Relaxed point defects in Th2Rh2O7 (Fd-3m)

Each is one defect in a periodic cell, named by the atoms that it adds and removes. Nearby atoms may have rearranged, and its site needn't be the most stable one. Unless it was free, the lattice is the bulk crystal's, which may come from another functional.

O in place of one Th atom (O57Rh16Th15, charge -5, atomic moments summing to 1 μB), loosely relaxed in r2SCAN:
88
Lattice="0 10.4552 0 -10.4552 0 0 0 0 10.4552" pbc="T T T"
Th -2.5 7.954 0.066
O -9.627 0.828 0.828
O -1.369 3.946 0.906
O -6.508 9.086 0.906
O -6.161 1.238 1.233
O -9.217 4.295 1.233
O -3.944 3.599 1.293
O -6.857 6.511 1.294
O -3.92 6.536 1.276
O -0.982 6.467 1.329
O -3.987 9.473 1.329
O -1.953 1.446 1.446
O -9.009 8.502 1.445
O -6.435 4.019 1.67
O -1.507 8.947 1.857
O -8.265 2.189 2.184
Th -0.041 2.358 2.355
Th -8.097 10.412 2.356
Rh -5.257 2.595 2.595
Rh -7.858 5.195 2.597
Th -2.612 5.181 2.576
Th -5.274 7.844 2.577
Rh -0.032 7.767 2.636
Rh -2.687 10.422 2.636
O -3.943 1.293 3.593
O -9.162 6.511 3.593
O -1.28 3.832 3.831
O -6.623 9.175 3.831
O -1.37 0.906 3.944
O -4.247 3.903 3.903
O -6.552 6.209 3.903
O -1.349 6.791 3.933
O -9.55 9.084 3.944
O -3.663 9.106 3.934
O -6.44 1.658 4.012
O -8.799 4.014 4.013
O -3.943 6.512 4.225
O -9.219 1.237 4.291
Rh -7.858 2.597 5.193
Th -2.612 2.579 5.18
Rh -5.243 5.212 5.21
Th -0.003 5.179 5.178
Th -7.877 7.843 5.179
Rh -0.031 10.424 5.228
Th -5.276 10.452 5.177
Rh -2.647 7.807 5.267
O -6.55 3.905 6.21
O -1.328 9.127 6.273
O -6.858 1.295 6.51
O -3.92 1.279 6.533
O -0.982 1.331 6.463
O -9.16 3.598 6.509
O -3.942 4.231 6.51
O -9.177 6.536 6.534
O -6.225 6.513 6.51
O -1.639 6.529 6.527
O -3.925 8.816 6.527
O -9.123 9.474 6.464
O -1.347 3.936 6.792
O -6.519 9.107 6.792
Th -5.271 2.58 7.841
Rh -0.032 2.637 7.763
Th -7.875 5.182 7.842
Rh -2.646 5.268 7.805
Rh -5.185 7.807 7.804
Rh -7.815 10.42 7.766
Th -2.5 0.068 7.952
Th -10.389 7.956 7.954
O -9.014 1.44 8.497
O -3.927 6.527 8.805
O -1.511 1.859 8.94
O -8.599 8.943 8.94
O -6.509 0.906 9.083
O -9.55 3.945 9.082
O -3.665 3.937 9.104
O -1.329 6.274 9.126
O -6.518 6.79 9.103
O -4.182 9.126 9.126
O -6.625 3.829 9.175
O -1.241 9.217 9.215
O -3.988 1.331 9.468
O -9.124 6.466 9.469
Th -8.102 2.354 10.407
Rh -2.688 2.638 10.421
Rh -0.03 5.231 10.422
Rh -7.816 7.768 10.42
Rh -5.222 10.426 10.424
Th -5.277 5.178 10.452

Rh in place of one O atom (O55Rh17Th16, charge +1, atomic moments summing to 2 μB), loosely relaxed in r2SCAN:
88
Lattice="0 10.4552 0 -10.4552 0 0 0 0 10.4552" pbc="T T T"
Th -7.858 2.568 0.047
O -6.571 9.248 0.94
O -1.321 3.937 0.962
O -3.862 9.416 1.181
O -9.213 1.284 1.324
O -1.617 1.324 1.285
O -3.894 3.672 1.334
O -9.135 4.239 1.302
O -0.973 6.534 1.281
O -6.852 6.569 1.313
O -3.938 6.573 1.298
O -9.225 8.787 1.278
O -6.529 3.919 1.632
O -1.315 9.161 1.643
Rh -5.942 0.889 1.723
Th -5.254 7.94 2.542
Rh -2.605 0.027 2.585
Th -0.048 2.664 2.56
Rh -7.838 5.236 2.619
Rh -0.045 7.802 2.614
Rh -5.176 2.799 2.699
Th -2.629 5.311 2.656
Th -8.271 10.259 2.799
O -9.139 6.527 3.588
O -3.86 1.433 3.651
O -6.568 1.675 3.818
O -1.313 0.97 3.905
O -8.838 3.927 3.912
O -1.295 3.956 3.915
O -6.513 6.216 3.918
O -1.313 6.846 3.926
O -6.622 9.134 3.932
O -3.618 9.201 3.865
O -4.07 4.084 4.023
O -9.616 9.002 4.063
O -3.978 6.643 4.24
O -9.221 1.328 4.275
Th -5.253 0.071 5.122
Rh -7.856 2.627 5.207
Th -10.428 5.253 5.209
Rh -2.638 7.869 5.196
Th -2.572 2.667 5.281
Rh -5.202 5.261 5.253
Th -7.702 7.753 5.319
Rh -0.044 10.452 5.263
O -6.515 3.904 6.194
O -1.313 9.139 6.22
O -3.977 8.825 6.424
O -6.851 1.298 6.496
O -3.938 1.311 6.494
O -0.974 1.33 6.53
O -9.121 3.592 6.546
O -1.644 6.552 6.514
O -9.138 9.477 6.54
O -3.932 4.261 6.583
O -9.123 6.507 6.562
O -6.227 6.465 6.602
O -1.261 3.952 6.858
O -6.511 9.15 6.852
Rh -10.443 2.612 7.841
Th -5.226 2.613 7.826
Rh -2.601 5.229 7.838
Rh -5.201 7.814 7.806
Th -10.431 7.854 7.817
Rh -7.838 10.447 7.831
Th -2.63 10.405 7.754
Th -7.884 5.169 7.893
O -9.136 1.309 8.825
O -3.931 6.483 8.806
O -4.071 9.043 8.985
O -6.53 0.982 9.149
O -1.322 1.649 9.127
O -1.261 6.207 9.116
O -8.837 9.154 9.139
O -1.296 9.15 9.109
O -9.464 3.877 9.188
O -6.545 3.876 9.19
O -3.602 3.916 9.151
O -6.514 6.871 9.162
O -3.896 1.275 9.394
O -9.12 6.517 9.473
Rh -5.18 10.368 10.269
Th -0.05 0.052 10.395
Rh -2.619 2.624 10.441
Th -2.57 7.79 10.402
Rh -7.857 7.857 10.438
Rh -10.441 5.222 10.454
Th -5.224 5.241 10.45

Rh in place of one O atom (O55Rh17Th16, charge -1), loosely relaxed in r2SCAN:
88
Lattice="0 10.4552 0 -10.4552 0 0 0 0 10.4552" pbc="T T T"
Rh -2.59 2.585 0.025
Th -5.274 5.057 0.11
Th -0.057 10.381 0.059
Rh -6.122 1.759 0.85
O -1.299 3.906 0.979
O -6.53 9.14 0.996
O -9.272 1.322 1.29
O -1.616 1.281 1.328
O -9.222 4.291 1.347
O -6.853 6.5 1.297
O -3.951 6.478 1.306
O -0.98 6.531 1.329
O -9.138 8.827 1.296
O -3.872 9.372 1.285
O -3.832 3.643 1.433
O -1.319 9.119 1.639
O -6.551 3.863 1.711
Th -7.778 0.111 2.5
Rh -7.85 5.224 2.635
Th -5.228 7.846 2.591
Rh -10.445 7.851 2.609
Rh -2.612 10.431 2.634
Th -0.058 2.553 2.686
Th -2.578 5.274 2.672
Rh -5.153 2.679 2.796
O -9.131 6.557 3.605
O -3.871 1.325 3.693
O -1.319 0.971 3.946
O -6.529 1.616 3.926
O -8.832 3.925 3.936
O -6.504 6.212 3.897
O -3.596 9.149 3.917
O -9.466 9.208 3.856
O -6.538 9.204 3.861
O -1.292 3.919 3.967
O -1.261 6.855 3.951
O -4.031 4.063 4.107
O -9.137 1.315 4.239
O -3.933 6.604 4.258
Th -7.891 7.922 5.144
Rh -10.443 0.002 5.213
Th -5.228 0.019 5.22
Rh -7.834 2.619 5.238
Th -10.422 5.21 5.247
Rh -2.6 7.844 5.223
Th -2.658 2.687 5.317
Rh -5.195 5.273 5.273
O -6.508 3.919 6.22
O -1.261 9.116 6.21
O -0.98 1.282 6.535
O -9.141 3.596 6.522
O -9.12 6.573 6.493
O -6.266 6.617 6.45
O -3.933 8.808 6.463
O -9.131 9.46 6.508
O -6.854 1.313 6.566
O -3.951 1.306 6.587
O -1.644 6.514 6.551
O -3.988 4.247 6.663
O -1.309 3.93 6.848
O -6.504 9.169 6.854
Th -7.688 5.327 7.74
Rh -0.041 2.612 7.799
Rh -5.195 7.794 7.793
Rh -7.849 10.429 7.842
Th -2.579 10.396 7.791
Rh -2.64 5.193 7.874
Th -10.421 7.818 7.855
Th -5.275 2.501 8.006
O -9.221 1.263 8.774
O -3.988 6.404 8.819
O -9.617 4.086 8.981
O -4.03 8.959 9.004
O -6.646 3.951 9.115
O -1.309 6.22 9.137
O -6.507 6.846 9.149
O -8.831 9.13 9.142
O -1.293 9.098 9.147
O -6.551 0.898 9.201
O -1.299 1.632 9.16
O -3.61 3.859 9.206
O -3.833 1.178 9.423
O -9.141 6.544 9.469
Th -8.284 2.8 10.266
Th -2.659 7.748 10.381
Rh -7.834 7.828 10.448
Rh -5.154 10.269 10.386
Rh -0.041 5.267 10.454

Rh in place of one Th atom (O56Rh17Th15, charge -1), loosely relaxed in r2SCAN:
88
Lattice="0 10.4552 0 -10.4552 0 0 0 0 10.4552" pbc="T T T"
Rh -2.626 2.612 0.056
Th -2.518 7.939 0.082
O -1.341 3.955 0.998
O -6.554 9.136 0.954
O -9.296 8.89 1.104
O -9.298 1.223 1.17
O -6.284 1.297 1.267
O -3.959 3.623 1.293
O -9.169 4.193 1.291
O -6.86 6.535 1.323
O -0.994 6.533 1.321
O -3.899 6.565 1.299
O -3.981 9.494 1.368
O -1.867 1.427 1.519
O -6.567 3.903 1.603
O -1.423 9.165 1.799
Th -0.079 2.532 2.535
Th -7.966 10.38 2.484
Rh -5.289 2.604 2.593
Rh -7.861 5.195 2.597
Th -2.628 5.227 2.626
Th -5.245 7.837 2.614
Rh -0.041 7.873 2.596
Rh -2.682 0.014 2.685
O -3.984 1.316 3.635
O -9.144 6.551 3.571
O -6.597 1.614 3.861
O -8.865 3.915 3.904
O -4.263 3.911 3.911
O -1.309 3.903 3.912
O -6.542 6.202 3.918
O -1.291 6.861 3.933
O -9.497 9.153 3.88
O -6.58 9.174 3.87
O -1.378 0.965 4.005
O -3.63 9.13 3.971
O -9.19 1.303 4.178
O -3.909 6.537 4.254
Th -5.234 0.005 5.219
Rh 0 0 5.226
Rh -7.864 2.605 5.175
Th -2.614 2.62 5.248
Rh -5.226 5.229 5.227
Th 0 5.226 5.224
Th -7.837 7.839 5.205
Rh -2.59 7.852 5.276
O -6.544 3.918 6.2
O -1.263 9.151 6.275
O -9.078 9.489 6.446
O -6.829 1.331 6.486
O -9.162 3.591 6.518
O -3.91 4.253 6.536
O -6.193 6.545 6.541
O -1.589 6.539 6.546
O -9.146 6.551 6.537
O -3.884 1.284 6.569
O -0.963 1.3 6.572
O -3.857 8.84 6.59
O -6.468 9.147 6.812
O -1.306 3.906 6.884
Th -5.203 2.617 7.842
Th -7.828 5.227 7.824
Rh -7.776 10.439 7.767
Th -2.509 0.065 7.948
Rh -10.412 2.577 7.854
Rh -2.592 5.262 7.856
Th -10.372 7.92 7.922
Rh -5.166 7.852 7.857
O -9.045 1.268 8.667
O -3.888 6.552 8.845
O -8.578 9.007 8.92
O -6.477 0.961 9.085
O -9.457 3.914 9.132
O -3.59 3.921 9.132
O -6.552 3.891 9.153
O -1.284 6.265 9.163
O -6.495 6.829 9.159
O -4.173 9.156 9.186
O -1.161 1.569 9.342
O -1.162 9.245 9.274
O -3.9 1.317 9.495
O -9.112 6.492 9.457
Rh -0.007 0.024 10.435
Th -7.931 2.521 10.381
Rh -7.829 7.838 10.397
Rh -5.227 0.001 10.454
Rh -10.454 5.225 10.454
Th -5.223 5.229 10.451

Rh in place of one Th atom (O56Rh17Th15, charge -2, atomic moments summing to 1 μB), loosely relaxed in r2SCAN:
88
Lattice="0 10.4552 0 -10.4552 0 0 0 0 10.4552" pbc="T T T"
Rh -2.643 2.641 0.031
Th -2.498 7.959 0.094
O -1.354 3.968 0.983
O -6.53 9.117 0.959
O -9.289 1.204 1.177
O -9.207 8.764 1.21
O -6.289 1.288 1.268
O -3.968 3.635 1.303
O -9.177 4.182 1.285
O -6.843 6.515 1.328
O -0.982 6.516 1.334
O -3.894 6.567 1.295
O -3.979 9.493 1.369
O -1.866 1.441 1.487
O -6.577 3.891 1.594
O -1.41 9.124 1.8
Th -0.097 2.509 2.509
Th -7.974 10.36 2.477
Rh -5.298 2.606 2.596
Rh -7.859 5.179 2.599
Th -2.627 5.229 2.624
Th -5.234 7.835 2.617
Rh -0.021 7.838 2.615
Rh -2.686 0.012 2.684
O -3.984 1.326 3.646
O -9.137 6.527 3.598
O -6.597 1.604 3.862
O -8.87 3.901 3.892
O -4.268 3.917 3.908
O -1.304 3.9 3.901
O -6.54 6.196 3.917
O -1.304 6.84 3.943
O -9.491 9.13 3.909
O -6.577 9.167 3.874
O -1.376 0.968 3.995
O -3.641 9.124 3.974
O -9.189 1.293 4.169
O -3.91 6.536 4.26
Th -5.232 0.003 5.221
Rh 0 0 5.226
Rh -7.861 2.606 5.164
Th -2.619 2.623 5.234
Rh -5.227 5.228 5.226
Th 0 5.228 5.225
Th -7.832 7.834 5.218
Rh -2.595 7.849 5.288
O -6.545 3.919 6.191
O -1.265 9.161 6.281
O -6.817 1.334 6.48
O -0.967 1.324 6.543
O -9.151 3.614 6.508
O -3.914 4.257 6.535
O -6.187 6.539 6.543
O -9.079 9.486 6.456
O -3.882 1.289 6.573
O -9.15 6.555 6.55
O -1.585 6.554 6.559
O -3.856 8.851 6.591
O -6.467 9.132 6.804
O -1.316 3.929 6.855
Rh -10.434 2.614 7.836
Th -5.222 2.622 7.838
Th -7.827 5.223 7.828
Rh -7.77 10.442 7.767
Rh -2.595 5.276 7.852
Rh -5.156 7.85 7.854
Th -10.358 7.946 7.945
Th -2.487 0.087 7.967
O -9.052 1.32 8.656
O -3.879 6.563 8.856
O -8.585 9.006 8.961
O -6.478 0.962 9.083
O -9.472 3.935 9.118
O -3.61 3.94 9.125
O -6.487 6.82 9.148
O -1.246 1.689 9.242
O -6.561 3.888 9.156
O -1.278 6.272 9.167
O -4.167 9.166 9.185
O -1.167 9.257 9.271
O -3.925 1.337 9.49
O -9.1 6.483 9.469
Rh -0.004 0.017 10.44
Th -7.953 2.498 10.358
Rh -7.811 7.811 10.42
Rh -5.227 0 10.453
Th -5.228 5.228 10.452
Rh 0.001 5.226 10.454

Th in place of one O atom (O55Rh16Th17, charge +2), loosely relaxed in r2SCAN:
88
Lattice="0 10.4552 0 -10.4552 0 0 0 0 10.4552" pbc="T T T"
Th -5.305 5.278 0.012
Th -2.521 7.733 0.022
Th -10.384 10.376 0.052
O -1.318 3.934 0.927
O -9.074 1.323 1.321
O -1.563 1.265 1.348
O -3.904 3.742 1.262
O -6.843 3.885 1.317
O -3.942 6.566 1.326
O -6.873 6.677 1.32
Th -4.636 1.069 1.445
O -9.307 4.333 1.355
O -0.951 6.485 1.365
O -9.05 8.768 1.354
O -3.696 9.367 1.377
O -6.272 9.936 1.582
O -1.149 9.093 1.678
Th -0.001 2.64 2.593
Rh -5.396 3.516 2.631
Rh -7.892 5.246 2.573
Th -5.213 7.927 2.631
Th -2.667 5.258 2.696
Rh -10.403 7.767 2.654
Rh -2.435 10.297 2.74
Th -8.048 10.432 2.903
O -3.823 1.084 3.636
O -9.123 6.468 3.653
O -6.573 1.46 3.894
O -8.811 3.887 3.87
O -1.312 3.893 3.902
O -6.502 6.185 3.889
O -1.289 6.816 3.935
O -1.238 0.915 3.98
O -3.52 9.057 3.956
O -4.081 3.854 4.098
O -9.513 9.029 4.05
O -6.543 9.088 4.054
O -3.934 6.542 4.265
O -9.262 1.378 4.361
Th -2.559 2.53 5.247
Rh -7.856 2.589 5.235
Th -0.025 5.179 5.235
Th -7.806 7.727 5.235
Rh -5.18 5.201 5.251
Rh -2.599 7.792 5.25
Rh -10.453 10.422 5.313
Th -5.294 10.431 5.355
O -6.503 3.88 6.196
O -1.315 9.112 6.259
O -3.889 1.308 6.549
O -9.142 3.572 6.506
O -9.187 6.504 6.537
O -6.205 6.494 6.504
O -1.626 6.477 6.537
O -3.929 8.746 6.513
O -0.977 1.239 6.59
O -6.93 1.296 6.572
O -3.935 4.235 6.598
O -9.115 9.449 6.573
O -1.32 3.882 6.824
O -6.558 9.093 6.893
Th -7.79 5.228 7.745
Rh -0.052 2.596 7.809
Rh -2.612 5.174 7.843
Rh -5.175 7.73 7.82
Th -0.033 7.834 7.81
Rh -7.917 0 7.86
Th -5.232 2.63 7.853
Th -2.619 10.401 7.863
O -9.291 1.235 8.764
O -3.955 6.387 8.795
O -9.592 4.05 9.007
O -6.554 3.981 9.092
O -1.299 6.22 9.116
O -6.568 6.815 9.111
O -4.046 8.857 9.104
O -8.889 9.115 9.143
O -1.323 1.657 9.165
O -3.549 3.868 9.159
O -1.27 9.143 9.19
Rh -5.347 10.319 9.2
O -6.745 1.285 9.319
O -3.958 1.313 9.509
O -9.144 6.536 9.513
Th -8.165 2.784 10.249
Rh -2.541 2.646 10.446
Rh -7.894 7.812 10.409
Rh -0.038 5.274 10.451

Th in place of one O atom (O55Rh16Th17, charge +4), loosely relaxed in r2SCAN:
88
Lattice="0 10.4552 0 -10.4552 0 0 0 0 10.4552" pbc="T T T"
Rh -2.566 2.602 0.011
Rh -7.853 7.889 0.011
Th -2.595 7.86 0.029
O -1.237 3.924 0.91
O -6.531 9.218 0.91
O -6.003 1.539 1.077
O -8.916 4.453 1.076
O -3.846 3.611 1.302
O -0.959 6.422 1.313
O -6.844 6.609 1.302
O -3.904 6.552 1.331
O -4.033 9.496 1.313
O -1.549 1.221 1.386
O -9.235 8.906 1.386
O -6.443 4.013 1.586
O -1.632 8.823 1.927
Th -7.376 0.292 2.328
Th -10.162 3.079 2.327
Rh -5.162 2.696 2.576
Th -2.671 5.177 2.645
Rh -7.759 5.294 2.576
Th -5.279 7.784 2.646
Rh -0.096 7.585 2.708
Th -0.126 10.329 2.735
Rh -2.87 10.359 2.708
O -4.031 1.3 3.572
O -9.155 6.425 3.572
O -1.225 3.814 3.839
O -6.642 9.23 3.838
O -6.526 1.706 3.856
O -8.749 3.93 3.856
O -4.231 3.898 3.958
O -6.558 6.224 3.958
O -1.367 6.692 3.98
O -3.763 9.088 3.98
O -1.629 0.687 4.241
O -9.231 1.225 4.155
O -9.768 8.827 4.24
O -3.94 6.515 4.276
Rh -7.851 2.604 5.181
Th -2.592 2.587 5.204
Rh -5.236 5.22 5.235
Th -7.867 7.865 5.203
Th -0.035 5.177 5.286
Rh -2.655 7.8 5.268
Th -5.278 10.42 5.286
Rh -0.095 10.361 5.481
O -6.554 3.902 6.176
O -1.366 9.09 6.376
O -6.842 1.311 6.461
O -3.903 1.286 6.516
O -9.144 3.613 6.461
O -3.912 4.257 6.525
O -6.198 6.544 6.525
O -9.169 6.553 6.515
O -0.958 1.301 6.644
O -1.661 6.516 6.552
O -3.939 8.794 6.552
O -9.154 9.497 6.643
O -1.345 3.897 6.845
O -6.558 9.11 6.845
Rh -7.758 0.037 7.776
Rh -10.418 2.697 7.776
Th -5.167 2.673 7.781
Rh -2.621 5.221 7.848
Th -7.783 5.289 7.781
Rh -5.234 7.834 7.848
Th -0.031 7.783 7.891
Th -2.672 10.424 7.891
O -8.915 1.54 8.611
O -3.911 6.544 8.811
O -6.444 1.03 9.057
O -1.241 1.703 9.14
O -9.426 4.012 9.057
O -6.488 3.967 9.103
O -8.752 9.214 9.139
O -3.561 3.903 9.167
O -1.344 6.222 9.172
O -6.552 6.894 9.167
O -4.233 9.112 9.172
O -1.227 9.228 9.255
O -3.848 1.312 9.456
O -9.143 6.607 9.456
Th -10.165 0.29 9.983
Rh -5.163 0.039 10.374
Th -7.75 2.706 10.364
Rh -10.417 5.292 10.374
Th -5.166 5.289 10.398

Th in place of one O atom (O55Rh16Th17, charge -2, atomic moments summing to 2 μB), loosely relaxed in r2SCAN:
88
Lattice="0 10.4552 0 -10.4552 0 0 0 0 10.4552" pbc="T T T"
Th -2.526 7.82 0.028
Th -7.981 2.815 0.056
O -1.266 3.937 1.012
O -3.867 3.587 1.154
Th -4.682 1.229 1.33
O -9.176 1.28 1.294
O -1.561 1.306 1.335
O -0.966 6.539 1.276
O -3.927 6.573 1.313
O -3.657 9.377 1.348
O -6.589 4.209 1.42
O -9.239 4.382 1.364
O -6.823 6.776 1.38
O -9.025 8.843 1.352
O -1.136 9.166 1.63
O -6.175 9.886 1.659
Th -10.389 2.625 2.638
Th -2.698 5.163 2.604
Rh -7.858 5.356 2.599
Rh -10.429 7.811 2.607
Th -5.17 8.002 2.626
Rh -6.5 2.637 2.656
Rh -2.447 10.36 2.7
Th -7.955 0.042 2.827
O -3.878 1.114 3.613
O -9.208 6.491 3.638
O -1.258 0.995 3.945
O -1.327 3.869 3.877
O -6.503 6.22 3.904
O -1.339 6.817 3.87
O -8.854 3.945 3.977
O -4.065 3.962 3.963
O -9.528 9.09 3.957
O -3.505 9.105 3.966
O -6.546 9.091 4.076
O -6.582 1.403 4.235
O -3.956 6.549 4.238
O -9.245 1.345 4.403
Th -2.703 2.557 5.134
Rh -5.199 5.208 5.224
Th -0.086 5.16 5.227
Th -7.882 7.722 5.159
Rh -2.617 7.781 5.213
Rh -0.046 10.404 5.263
Rh -7.875 2.574 5.372
Th -5.318 10.364 5.46
O -6.499 3.867 6.242
O -1.36 9.097 6.206
O -3.906 1.321 6.549
O -3.936 4.217 6.541
O -9.203 6.469 6.48
O -6.218 6.462 6.514
O -1.635 6.46 6.498
O -3.931 8.736 6.51
O -9.245 9.357 6.491
O -0.98 1.24 6.56
O -9.184 3.62 6.552
O -6.876 1.331 6.752
O -1.332 3.82 6.85
O -6.647 8.964 6.841
Rh -10.434 2.559 7.831
Th -7.863 5.201 7.787
Rh -2.613 5.168 7.805
Rh -5.217 7.741 7.797
Th -0.038 7.781 7.796
Th -2.571 10.442 7.835
Th -5.189 2.635 7.936
Rh -7.824 10.328 7.867
O -3.935 6.442 8.746
O -9.003 1.292 8.863
O -9.549 3.899 9.13
O -3.518 3.895 9.115
O -6.551 4.029 9.113
O -1.37 6.168 9.128
O -6.557 6.82 9.1
O -4.107 8.931 9.102
O -8.882 9.032 9.072
O -1.261 9.135 9.144
Rh -5.624 10.311 9.078
O -1.164 1.577 9.175
O -9.239 6.427 9.287
O -3.699 1.278 9.432
O -6.207 1.595 9.899
Rh -2.46 2.656 10.399
Rh -0.049 5.23 10.415
Th -5.255 5.34 10.405
Rh -7.836 7.861 10.429
Th -10.302 10.392 10.408

Th in place of one O atom (O55Rh16Th17, charge -4), loosely relaxed in r2SCAN:
88
Lattice="0 10.4552 0 -10.4552 0 0 0 0 10.4552" pbc="T T T"
Th -2.492 7.827 0.029
Rh -7.733 7.919 0.019
Th -7.931 2.803 0.078
O -3.842 3.63 1.145
O -1.225 3.979 1.088
Th -4.644 1.233 1.265
O -9.163 1.284 1.29
O -1.548 1.323 1.336
O -9.198 4.39 1.327
O -3.91 6.599 1.316
O -0.946 6.553 1.262
O -3.617 9.396 1.332
O -6.547 4.234 1.423
O -6.756 6.833 1.41
O -8.957 8.882 1.391
O -1.098 9.186 1.614
O -6.069 10.001 1.801
Th -10.387 2.634 2.626
Th -2.712 5.172 2.611
Rh -7.843 5.376 2.572
Rh -10.412 7.816 2.595
Th -5.153 8.054 2.623
Rh -6.478 2.672 2.672
Rh -2.423 10.377 2.692
Th -7.934 0.071 2.84
O -3.842 1.149 3.567
O -9.233 6.465 3.619
O -1.244 1.022 3.936
O -1.347 3.859 3.877
O -6.505 6.221 3.91
O -1.349 6.821 3.863
O -9.538 9.101 3.939
O -8.913 3.912 3.997
O -4.088 3.963 3.956
O -3.496 9.126 3.965
O -6.551 9.097 4.104
O -3.967 6.549 4.234
O -6.559 1.431 4.256
O -9.233 1.312 4.416
Th -2.723 2.535 5.117
Th -7.909 7.703 5.12
Th -0.101 5.13 5.238
Rh -5.21 5.201 5.227
Rh -2.634 7.786 5.206
Rh -0.076 10.387 5.253
Rh -7.886 2.568 5.386
Th -5.386 10.353 5.557
O -6.506 3.86 6.243
O -1.42 9.118 6.196
O -9.202 6.446 6.429
O -9.306 9.284 6.444
O -3.911 1.318 6.543
O -3.951 4.198 6.535
O -6.226 6.45 6.522
O -1.656 6.449 6.482
O -3.959 8.729 6.497
O -1.005 1.224 6.564
O -9.2 3.609 6.572
O -6.908 1.351 6.779
O -6.712 8.922 6.838
O -1.351 3.804 6.854
Rh -10.443 2.534 7.846
Th -7.885 5.19 7.789
Rh -2.637 5.162 7.793
Rh -5.236 7.739 7.8
Th -0.057 7.766 7.756
Rh -7.884 10.327 7.854
Th -2.613 10.45 7.887
Th -5.183 2.591 7.979
O -3.961 6.439 8.719
O -9 1.295 8.865
Rh -5.708 10.196 9.044
O -3.521 3.926 9.125
O -6.536 4.029 9.123
O -9.367 6.317 9.069
O -6.592 6.813 9.1
O -4.035 8.935 9.111
O -8.884 8.971 9.062
O -1.237 9.141 9.133
O -1.14 1.562 9.2
O -9.569 3.816 9.19
O -1.444 6.133 9.161
O -3.632 1.393 9.468
O -6.192 1.54 9.882
Rh -2.41 2.702 10.405
Rh -0.056 5.214 10.402
Th -5.256 5.389 10.396
Th -10.227 10.349 10.386

Th in place of one O atom (O55Rh16Th17, charge +3, atomic moments summing to 0.9 μB), loosely relaxed in r2SCAN:
88
Lattice="0 10.4552 0 -10.4552 0 0 0 0 10.4552" pbc="T T T"
Rh -2.564 2.602 0.011
Rh -7.852 7.895 0.009
Th -2.598 7.859 0.031
O -1.232 3.918 0.905
O -6.537 9.223 0.906
O -5.979 1.559 1.066
O -8.889 4.48 1.059
O -3.841 3.627 1.292
O -0.954 6.428 1.308
O -3.904 6.549 1.333
O -6.827 6.617 1.291
O -4.028 9.499 1.307
O -1.577 1.209 1.391
O -9.249 8.894 1.388
O -6.44 4.014 1.594
O -1.635 8.821 1.92
Th -7.368 0.332 2.345
Th -10.112 3.088 2.335
Rh -5.137 2.703 2.575
Th -2.658 5.168 2.638
Rh -7.751 5.322 2.572
Th -5.283 7.798 2.638
Rh -0.1 7.592 2.716
Rh -2.866 10.353 2.718
Th -0.134 10.338 2.778
O -4.012 1.311 3.566
O -9.142 6.445 3.567
O -9.068 1.39 3.766
O -1.213 3.797 3.836
O -6.653 9.237 3.843
O -6.447 1.747 3.888
O -8.705 4.011 3.888
O -4.223 3.895 3.965
O -6.558 6.233 3.965
O -1.371 6.673 3.984
O -3.779 9.083 3.983
O -1.637 0.698 4.249
O -3.959 6.494 4.234
O -9.75 8.826 4.239
Th -2.573 2.575 5.218
Rh -7.792 2.664 5.157
Rh -5.24 5.214 5.232
Th -7.883 7.88 5.221
Th -0.03 5.176 5.274
Rh -2.707 7.749 5.299
Th -5.275 10.428 5.277
Rh -0.13 10.324 5.521
O -6.548 3.906 6.204
O -6.836 1.311 6.453
O -3.898 1.278 6.521
O -9.146 3.619 6.453
O -3.917 4.241 6.525
O -1.692 6.447 6.53
O -6.216 6.537 6.526
O -9.182 6.554 6.522
O -4.009 8.764 6.531
O -1.497 8.96 6.494
O -0.978 1.305 6.669
O -9.149 9.475 6.668
O -1.346 3.891 6.854
O -6.564 9.109 6.853
Rh -7.763 0.033 7.781
Rh -10.423 2.693 7.784
Th -5.159 2.657 7.791
Th -7.799 5.291 7.794
Rh -2.631 5.2 7.853
Rh -5.256 7.824 7.853
Th -0.061 7.79 7.889
Th -2.668 10.4 7.889
O -8.928 1.527 8.622
O -3.926 6.53 8.814
O -6.446 1.041 9.061
O -9.415 4.009 9.062
O -6.481 3.972 9.09
O -8.749 9.219 9.149
O -1.235 1.706 9.153
O -3.572 3.892 9.173
O -1.354 6.209 9.169
O -6.565 6.882 9.174
O -4.247 9.102 9.168
O -1.233 9.224 9.284
O -3.844 1.304 9.456
O -9.152 6.614 9.455
Th -10.166 0.286 10.008
Th -7.751 2.701 10.342
Rh -5.163 0.038 10.375
Rh -10.414 5.293 10.375
Th -5.17 5.284 10.406
